Relaxed structures: Cmcm Pd3Te2(010) on P63/mmc ScAl3C3(0001)

3 cells of Pd3Te2(010) on 10 of ScAl3C3(0001), with [101] along [4-510]; the film is strained by +4.7% and −0.2% in the plane and −2.5% along its normal. The learned potential PET-MAD placed the film on the substrate, for up to three pairs of terminations. DFT then relaxed up to 6 Å on each side of the interface, with the rest of the substrate held and the rest of the film rigid, and the same atoms of each slab alone.

The interface (90 Al, 90 C, 36 Pd, 30 Sc and 24 Te atoms), relaxed in r2SCAN+rVV10:
270
Lattice="-1.6712 -8.684 0 10.0274 -5.7893 0 0 0 51.2" pbc="T T F"
Sc 6.807 -11.506 6.639
Sc -1.55 -8.611 6.639
Sc 5.135 -8.611 6.639
Sc 3.464 -5.717 6.639
Sc 1.793 -2.822 6.639
C 6.778 -13.456 7.683
C 5.107 -10.561 7.683
C 3.436 -7.666 7.683
C 1.765 -4.772 7.683
C 0.093 -1.877 7.683
C 8.265 -10.664 7.889
C -0.091 -7.769 7.889
C 6.594 -7.769 7.889
C 4.923 -4.874 7.889
C 3.251 -1.98 7.889
Al 3.245 -9.706 8.288
Al 1.574 -6.812 8.288
Al 8.259 -6.812 8.288
Al -0.097 -3.917 8.288
Al 6.588 -3.917 8.288
Al 8.45 -12.488 8.534
Al 0.094 -9.593 8.534
Al 6.779 -9.594 8.534
Al 5.108 -6.699 8.534
Al 3.436 -3.804 8.534
Al 5.005 -10.621 10.402
Al 8.358 -10.614 10.448
C 3.343 -9.651 10.402
Al 0.002 -7.719 10.448
Al 3.334 -7.726 10.402
Al 6.687 -7.719 10.448
C 1.672 -6.756 10.402
C 8.357 -6.756 10.402
Al 1.662 -4.832 10.402
Al 5.016 -4.825 10.448
Al 8.347 -4.832 10.402
C 0 -3.861 10.402
C 6.685 -3.861 10.402
Al -0.009 -1.937 10.402
Al 3.344 -1.93 10.448
C 8.348 -12.55 10.497
C 6.677 -9.655 10.497
C 5.005 -6.76 10.497
C 3.334 -3.866 10.497
C 1.663 -0.971 10.497
Al 8.356 -12.543 12.465
Al 3.342 -9.649 12.465
Al 6.685 -9.649 12.465
Al 1.671 -6.754 12.465
Al 5.014 -6.754 12.465
Al 8.356 -6.754 12.465
Al 0 -3.86 12.465
Al 3.342 -3.86 12.465
Al 6.685 -3.86 12.465
Al 1.671 -0.965 12.465
C 5.014 -10.614 13.174
C 8.356 -10.614 13.174
C 0 -7.719 13.174
C 3.342 -7.719 13.174
C 6.685 -7.719 13.174
C 1.671 -4.824 13.174
C 5.014 -4.824 13.174
C 8.356 -4.824 13.174
C 0 -1.93 13.174
C 3.342 -1.93 13.174
Sc 6.685 -11.579 14.63
Sc 1.671 -8.684 14.63
Sc 5.014 -8.684 14.63
Sc 8.356 -8.684 14.63
Sc 0 -5.789 14.63
Sc 3.343 -5.789 14.63
Sc 6.685 -5.789 14.63
Sc 1.671 -2.895 14.63
Sc 5.014 -2.895 14.63
Sc 0 0 14.63
C 8.356 -12.543 16.086
C 3.342 -9.649 16.086
C 6.685 -9.649 16.086
C 1.671 -6.754 16.086
C 5.014 -6.754 16.086
C 8.356 -6.754 16.086
C 0 -3.86 16.086
C 3.342 -3.86 16.086
C 6.685 -3.86 16.086
C 1.671 -0.965 16.086
Al 5.014 -10.614 16.795
Al 8.356 -10.614 16.795
Al 0 -7.719 16.795
Al 3.342 -7.719 16.795
Al 6.685 -7.719 16.795
Al 1.671 -4.824 16.795
Al 5.014 -4.824 16.795
Al 8.356 -4.824 16.795
Al 0 -1.93 16.795
Al 3.342 -1.93 16.795
Al 8.356 -12.543 18.802
C 5.014 -10.614 18.802
C 8.356 -10.614 18.802
Al 3.342 -9.649 18.802
Al 6.685 -9.649 18.802
C 0 -7.719 18.802
C 3.342 -7.719 18.802
C 6.685 -7.719 18.802
Al 1.671 -6.754 18.802
Al 5.014 -6.754 18.802
Al 8.356 -6.754 18.802
C 1.671 -4.824 18.802
C 5.014 -4.824 18.802
C 8.356 -4.824 18.802
Al 0 -3.86 18.802
Al 3.342 -3.86 18.802
Al 6.685 -3.86 18.802
C 0 -1.93 18.802
C 3.342 -1.93 18.802
Al 1.671 -0.965 18.802
Al 5.014 -10.614 20.81
Al 8.356 -10.614 20.81
Al 0 -7.719 20.81
Al 3.342 -7.719 20.81
Al 6.685 -7.719 20.81
Al 1.671 -4.824 20.81
Al 5.014 -4.824 20.81
Al 8.356 -4.824 20.81
Al 0 -1.93 20.81
Al 3.342 -1.93 20.81
C 8.356 -12.543 21.519
C 3.342 -9.649 21.519
C 6.685 -9.649 21.519
C 1.671 -6.754 21.519
C 5.014 -6.754 21.519
C 8.356 -6.754 21.519
C 0 -3.86 21.519
C 3.342 -3.86 21.519
C 6.685 -3.86 21.519
C 1.671 -0.965 21.519
Sc 6.685 -11.579 22.975
Sc 1.671 -8.684 22.975
Sc 5.014 -8.684 22.975
Sc 8.356 -8.684 22.975
Sc 0 -5.789 22.975
Sc 3.343 -5.789 22.975
Sc 6.685 -5.789 22.975
Sc 1.671 -2.895 22.975
Sc 5.014 -2.895 22.975
Sc 0 0 22.975
C 5.014 -10.614 24.431
C 8.356 -10.614 24.431
C 0 -7.719 24.431
C 3.342 -7.719 24.431
C 6.685 -7.719 24.431
C 1.671 -4.824 24.431
C 5.014 -4.824 24.431
C 8.356 -4.824 24.431
C 0 -1.93 24.431
C 3.342 -1.93 24.431
Al 8.356 -12.543 25.14
Al 3.342 -9.649 25.14
Al 6.685 -9.649 25.14
Al 1.671 -6.754 25.14
Al 5.014 -6.754 25.14
Al 8.356 -6.754 25.14
Al 0 -3.86 25.14
Al 3.342 -3.86 25.14
Al 6.685 -3.86 25.14
Al 1.671 -0.965 25.14
Al 6.694 -13.504 26.967
Al 3.342 -7.71 26.978
C 5.042 -12.55 27.14
Al 8.337 -10.604 27.085
C 3.331 -9.626 27.133
C 1.684 -6.742 27.129
C 8.341 -6.735 27.108
Al 1.683 -4.812 27.052
C 8.349 -12.533 27.173
Al 1.655 -10.602 27.21
C 6.686 -9.646 27.194
Al 6.683 -7.728 27.209
C 5.005 -6.752 27.153
C -0.005 -3.89 27.157
C 3.338 -3.848 27.18
C 1.653 -0.969 27.171
Al 5.014 -10.608 27.31
Al -0.019 -1.943 27.281
Al 0.007 -7.725 27.369
Al 5.02 -4.801 27.364
Al 5.126 -12.494 29.15
Al 3.392 -9.59 29.127
Al 4.945 -6.826 29.146
Al 1.767 -6.655 29.114
Al 8.369 -6.7 29.085
Al 8.271 -12.5 29.196
Al 0.069 -3.849 29.187
Al 1.551 -1.048 29.241
Al 3.234 -3.88 29.274
Al 6.603 -9.676 29.357
C 4.912 -10.649 29.698
C 0.053 -7.668 29.718
C 5.074 -4.781 29.728
C -0.123 -1.968 29.652
C 3.28 -7.722 29.818
C 1.701 -10.566 29.884
C 6.73 -7.666 29.852
C 1.626 -4.854 29.9
C 8.336 -4.869 29.875
C 8.362 -10.57 30.06
Sc 1.559 -8.71 31.026
Sc 3.393 -11.511 31.088
Sc 8.484 -8.523 31.142
Sc 0.056 -5.817 31.125
Sc 6.496 -5.84 31.061
Te 7.617 -13.765 31.793
Te 3.918 -7.284 31.871
Pd 2.402 -4.822 32.002
Pd 7.752 -11.038 32.263
Pd 1.833 -1.621 33.149
Pd 2.917 -9.157 33.417
Pd 4.832 -5.325 33.414
Pd 7.567 -6.064 33.523
Pd 0.138 -3.941 33.504
Te 5.083 -12.069 33.571
Te 0.555 -7.57 33.587
Pd 7.592 -8.846 34.093
Te 2.451 -4.619 34.647
Te 9.639 -7.33 34.716
Pd 4.476 -2.956 34.741
Te 8.39 -11.223 34.793
Te 5.507 -7.637 35.03
Te 1.384 -9.72 35.557
Pd 2.272 -7.135 35.57
Pd 7.499 -13.586 35.765
Pd 6.347 -5.244 35.771
Pd 7.04 -8.412 37.19
Pd 0.849 -1.628 37.194
Pd 7.791 -11.209 37.343
Pd 3.28 -9.259 37.295
Pd 1.662 -4.469 37.336
Pd 5.509 -3.352 37.425
Te -1.485 -7.869 38.207
Te 2.414 -6.904 38.207
Te 6.314 -5.939 38.207
Te 5.479 -10.281 38.34
Te -0.649 -3.527 38.34
Te 3.25 -2.562 38.34
Pd 6.217 -12.722 39.32
Pd 0.841 -8.803 39.322
Pd 4.74 -7.838 39.322
Pd 8.64 -6.873 39.322
Pd 0.089 -5.968 39.32
Pd 3.989 -5.003 39.32
Pd 5.465 -10.283 40.883
Pd -0.663 -3.529 40.883
Pd 3.236 -2.564 40.883
Te 8.025 -11.84 41.543
Te 2.889 -8.736 41.541
Te 6.788 -7.771 41.541
Te 1.897 -5.086 41.543
Te 5.796 -4.121 41.543
Te 0.66 -1.017 41.541
Pd 0.44 -7.392 41.78
Pd 4.34 -6.427 41.78
Pd 8.239 -5.462 41.78
Pd 5.876 -11.613 43.219
Pd 1.139 -9.92 43.22
Pd 5.039 -8.955 43.22
Pd 8.938 -7.99 43.22
Pd -0.252 -4.858 43.219
Pd 3.647 -3.894 43.219
Te 3.507 -10.765 44.489
Te 7.407 -9.801 44.489
Te 1.279 -3.046 44.489

The strained slab of Cmcm Pd3Te2(010) alone (36 Pd and 24 Te atoms), relaxed in r2SCAN+rVV10:
60
Lattice="-1.6712 -8.684 0 10.0274 -5.7893 0 0 0 25.6" pbc="T T F"
Te 3.982 -6.303 6.614
Te 0.064 -7.233 6.699
Te 7.898 -5.286 6.695
Pd 1.639 -5.359 7.814
Pd 5.47 -4.42 7.821
Pd 2.42 -8.086 7.873
Pd 6.331 -7.106 7.905
Pd 0.227 -0.324 8.02
Pd 7.782 -12.221 8.118
Pd 2.98 -10.607 9.312
Pd 0.852 -2.843 9.339
Te 5.451 -11.773 9.371
Pd 7.043 -9.653 9.36
Te 8.46 -7.358 9.521
Te 3.302 -4.231 9.545
Te 0.682 -9.232 9.631
Te 4.553 -8.303 9.557
Te -0.442 -5.181 9.606
Pd 1.978 -6.704 10.218
Pd 5.558 -5.785 10.267
Pd 8.192 -4.981 10.913
Pd 7.781 -11.054 11.829
Pd 1.677 -4.279 11.822
Pd 5.643 -3.334 11.759
Pd 3.168 -9.225 11.868
Pd 7.064 -8.217 11.881
Pd 0.93 -1.479 11.907
Te 8.534 -13.5 12.765
Te 2.406 -6.745 12.765
Te 6.306 -5.781 12.765
Te 5.471 -10.122 12.899
Te 9.37 -9.157 12.899
Te 3.242 -2.403 12.899
Pd 6.209 -12.563 13.878
Pd 0.832 -8.644 13.88
Pd 4.732 -7.679 13.88
Pd 8.631 -6.714 13.88
Pd 0.081 -5.809 13.878
Pd 3.981 -4.844 13.878
Pd 5.457 -10.125 15.441
Pd 9.356 -9.16 15.441
Pd 3.228 -2.406 15.441
Te 8.017 -11.681 16.102
Te 2.88 -8.577 16.099
Te 6.78 -7.612 16.099
Te 1.889 -4.927 16.102
Te 5.788 -3.962 16.102
Te 0.652 -0.858 16.099
Pd 0.432 -7.233 16.338
Pd 4.332 -6.268 16.338
Pd 8.231 -5.303 16.338
Pd 5.867 -11.454 17.777
Pd 1.131 -9.761 17.778
Pd 5.03 -8.796 17.778
Pd 8.93 -7.831 17.778
Pd -0.261 -4.7 17.777
Pd 3.639 -3.735 17.777
Te 3.499 -10.607 19.048
Te 7.399 -9.642 19.048
Te 1.271 -2.888 19.048
